Relaxed structures from a DFT study of an adlayer of atomic I on Si-terminated hexagonal MoSi2(10-11)

They can include metastable forms and reference structures, such as a clean host or a free molecule. Learned potentials proposed many of the starting structures, and made any amorphous part.

A slab (I9Mo18Si42), relaxed in rev-vdW-DF2 with the first 27 atoms held:
69
Lattice="10.3614 0 0 -1.1248 10.3002 0 0 0 22.5" pbc="T T F"
Si 4.466 0.665 6
Si 9.451 2.389 6.018
Si 7.545 4.098 6
Si 2.169 5.822 6.018
Si 0.262 7.532 6
Si 5.248 9.255 6.018
Si 1.502 1.751 6.596
Si 4.58 5.184 6.596
Si 7.659 8.617 6.596
Si 7.383 1.099 7.139
Mo 5.476 2.832 7.148
Si 0.1 4.532 7.139
Mo 8.555 6.265 7.148
Si 3.179 7.965 7.139
Mo 1.273 9.699 7.148
Mo 9.818 0.487 7.717
Mo 2.536 3.92 7.717
Mo 5.614 7.354 7.717
Si 3.408 1.566 8.296
Mo 8.417 3.292 8.287
Si 6.487 4.999 8.296
Mo 1.134 6.726 8.287
Si -0.796 8.433 8.296
Mo 4.213 10.159 8.287
Si 0.491 2.657 8.839
Si 3.57 6.09 8.839
Si 6.649 9.524 8.839
Si 7.544 7.233 9.337
Si 1.383 0.369 9.37
Si 6.361 2.1 9.414
Si 4.463 3.791 9.366
Si 9.468 5.538 9.409
Si 2.164 8.984 9.412
Si 8.751 1.443 10.035
Si 1.485 4.896 10.041
Si 4.537 8.346 10.041
Si 7.385 4.228 10.52
Mo 5.417 5.973 10.5
Mo 8.501 9.399 10.512
Si 4.303 0.805 10.617
Mo 2.38 2.518 10.556
Si 0.027 7.7 10.656
Mo 9.828 3.591 11.099
Mo 2.478 7.07 11.092
Mo 6.718 0.196 11.177
Mo 5.357 3.105 11.591
Mo 8.288 6.447 11.559
Mo 1.075 9.908 11.601
Si 0.13 1.167 11.814
Si 3.406 4.732 11.754
Si 6.418 8.137 11.763
Si 7.758 2.383 12.268
Si 0.271 5.906 12.376
Si 3.461 9.307 12.456
Si 4.414 7.027 12.618
Si 1.402 3.688 12.694
Si 6.621 4.996 12.8
Si 2.808 1.543 12.882
Si 7.364 10.175 13.065
Si 8.295 7.937 13.522
I 0.203 9.078 14.1
I 4.793 2.339 14.218
I 8.069 3.673 14.721
I 4.959 5.876 14.817
I 1.15 2.191 14.914
I 1.116 5.846 14.878
I 3.573 9.202 15.112
I 8.235 0.367 15.615
I 8.132 7.149 15.995

A slab (I9Mo18Si42), relaxed in rev-vdW-DF2 with the first 27 atoms held:
69
Lattice="10.3614 0 0 -1.1248 10.3002 0 0 0 22.5" pbc="T T F"
Si 4.466 0.665 6
Si 9.451 2.389 6.018
Si 7.545 4.098 6
Si 2.169 5.822 6.018
Si 0.262 7.532 6
Si 5.248 9.255 6.018
Si 1.502 1.751 6.596
Si 4.58 5.184 6.596
Si 7.659 8.617 6.596
Si 7.383 1.099 7.139
Mo 5.476 2.832 7.148
Si 0.1 4.532 7.139
Mo 8.555 6.265 7.148
Si 3.179 7.965 7.139
Mo 1.273 9.699 7.148
Mo 9.818 0.487 7.717
Mo 2.536 3.92 7.717
Mo 5.614 7.354 7.717
Si 3.408 1.566 8.296
Mo 8.417 3.292 8.287
Si 6.487 4.999 8.296
Mo 1.134 6.726 8.287
Si -0.796 8.433 8.296
Mo 4.213 10.159 8.287
Si 0.491 2.657 8.839
Si 3.57 6.09 8.839
Si 6.649 9.524 8.839
Si 7.551 7.229 9.329
Si 1.386 0.372 9.374
Si 6.356 2.097 9.394
Si 4.458 3.794 9.35
Si 9.47 5.522 9.43
Si 2.168 8.98 9.408
Si 8.792 1.436 10.036
Si 4.545 8.339 10.029
Si 1.491 4.891 10.06
Si 7.396 4.241 10.504
Mo 5.417 5.975 10.482
Mo 8.517 9.388 10.503
Si 4.301 0.796 10.589
Mo 2.358 2.516 10.569
Si 0.045 7.717 10.622
Mo 6.726 0.17 11.148
Mo 2.496 7.075 11.096
Mo 9.813 3.632 11.33
Mo 5.344 3.094 11.552
Mo 8.298 6.47 11.564
Mo 1.09 9.903 11.599
Si 3.416 4.734 11.76
Si 6.419 8.144 11.785
Si 0.14 1.127 11.855
Si 7.632 2.287 12.129
Si 0.352 6.014 12.351
Si 3.481 9.317 12.439
Si 4.435 7.037 12.635
Si 6.449 5.096 12.661
Si 1.534 3.707 12.784
Si 2.916 1.532 12.856
Si 7.381 10.212 13.088
Si 8.305 7.973 13.533
I 8.712 3.634 14.044
I 0.228 9.069 14.102
I 4.942 2.276 14.203
I 4.975 5.787 14.827
I 1.099 5.816 14.908
I 1.408 2.141 15.005
I 3.609 9.148 15.1
I 8.186 0.517 15.631
I 8.099 7.197 15.986
